Relaxed structures: Na2CdBr4

One point defect at a time was put into Na2CdBr4: Na vacancy; Na-on-Cd antisite; Na interstitial. The perfect cell has 28 atoms. Its lattice was held, and the atoms relaxed.

A neutral Na vacancy in Na2CdBr4 (Cmmm), 28-atom cell, spin-polarized, relaxed in r2SCAN:
{"group": "C2/m", "cell": {"a": 14.548, "b": 16.411, "c": 8.453, "beta": 125.52}, "sites": [["Br", "4i", 0.2475, 0, 0.272], ["Br", "4i", 0.2486, 0, 0.7317], ["Br", "8j", 0.0172, 0.1259, 0.2687], ["Br", "8j", 0.0175, 0.3748, 0.2634], ["Br", "8j", 0.2497, 0.2498, 0.7285], ["Cd", "8j", 0.2473, 0.3766, 0.4976], ["Na", "2a", 0, 0, 0], ["Na", "2b", 0, 0.5, 0], ["Na", "2c", 0, 0, 0.5], ["Na", "4g", 0, 0.2515, 0], ["Na", "4h", 0, 0.2561, 0.5]]}

A neutral Na vacancy in Na2CdBr4 (Cmmm), 28-atom cell, spin-polarized, relaxed in PBEsol:
{"group": "C2/m", "cell": {"a": 14.531, "b": 16.269, "c": 8.471, "beta": 125.66}, "sites": [["Br", "4i", 0.2476, 0, 0.2763], ["Br", "4i", 0.2483, 0, 0.7297], ["Br", "8j", 0.0186, 0.1262, 0.2706], ["Br", "8j", 0.0193, 0.3751, 0.2647], ["Br", "8j", 0.2495, 0.2501, 0.7254], ["Cd", "8j", 0.2476, 0.3764, 0.4965], ["Na", "2a", 0, 0, 0], ["Na", "2b", 0, 0.5, 0], ["Na", "2c", 0, 0, 0.5], ["Na", "4g", 0, 0.252, 0], ["Na", "4h", 0, 0.2571, 0.5]]}

A neutral Na-on-Cd antisite in Na2CdBr4 (Cmmm), 28-atom cell, spin-polarized, relaxed in r2SCAN:
{"group": "Immm", "cell": {"a": 8.453, "b": 11.841, "c": 16.411}, "sites": [["Br", "4g", 0, 0.264, 0], ["Br", "4h", 0, 0.2523, 0.5], ["Br", "8l", 0, 0.2638, 0.2478], ["Br", "8m", 0.2274, 0.5, 0.1239], ["Br", "8m", 0.2347, 0.5, 0.3651], ["Cd", "2d", 0, 0.5, 0], ["Cd", "4j", 0, 0.5, 0.2492], ["Na", "2b", 0, 0.5, 0.5], ["Na", "16o", 0.2459, 0.2519, 0.3759]]}

A neutral Na-on-Cd antisite in Na2CdBr4 (Cmmm), 28-atom cell, spin-polarized, relaxed in PBEsol:
{"group": "Immm", "cell": {"a": 8.471, "b": 11.806, "c": 16.269}, "sites": [["Br", "4g", 0, 0.2654, 0], ["Br", "4h", 0, 0.253, 0.5], ["Br", "8l", 0, 0.2652, 0.2474], ["Br", "8m", 0.2246, 0.5, 0.1235], ["Br", "8m", 0.2337, 0.5, 0.3635], ["Cd", "2d", 0, 0.5, 0], ["Cd", "4j", 0, 0.5, 0.249], ["Na", "2b", 0, 0.5, 0.5], ["Na", "16o", 0.2455, 0.2522, 0.3759]]}

A neutral Na interstitial in Na2CdBr4 (Cmmm), 28-atom cell, relaxed in r2SCAN:
{"group": "Immm", "cell": {"a": 8.453, "b": 11.841, "c": 16.411}, "sites": [["Br", "4g", 0, 0.264, 0], ["Br", "4h", 0, 0.2492, 0.5], ["Br", "8l", 0, 0.2614, 0.2507], ["Br", "8m", 0.2345, 0.5, 0.3756], ["Br", "8m", 0.2351, 0.5, 0.1222], ["Cd", "2b", 0, 0.5, 0.5], ["Cd", "2d", 0, 0.5, 0], ["Cd", "4j", 0, 0.5, 0.2548], ["Na", "2c", 0, 0, 0.5], ["Na", "16o", 0.2463, 0.2465, 0.1263]]}

A neutral Na interstitial in Na2CdBr4 (Cmmm), 28-atom cell, relaxed in PBEsol:
{"group": "Immm", "cell": {"a": 8.471, "b": 11.806, "c": 16.269}, "sites": [["Br", "4g", 0, 0.2652, 0], ["Br", "4h", 0, 0.251, 0.5], ["Br", "8l", 0, 0.2631, 0.2507], ["Br", "8m", 0.2303, 0.5, 0.3763], ["Br", "8m", 0.2323, 0.5, 0.1224], ["Cd", "2b", 0, 0.5, 0.5], ["Cd", "2d", 0, 0.5, 0], ["Cd", "4j", 0, 0.5, 0.2543], ["Na", "2c", 0, 0, 0.5], ["Na", "16o", 0.2463, 0.2467, 0.1262]]}
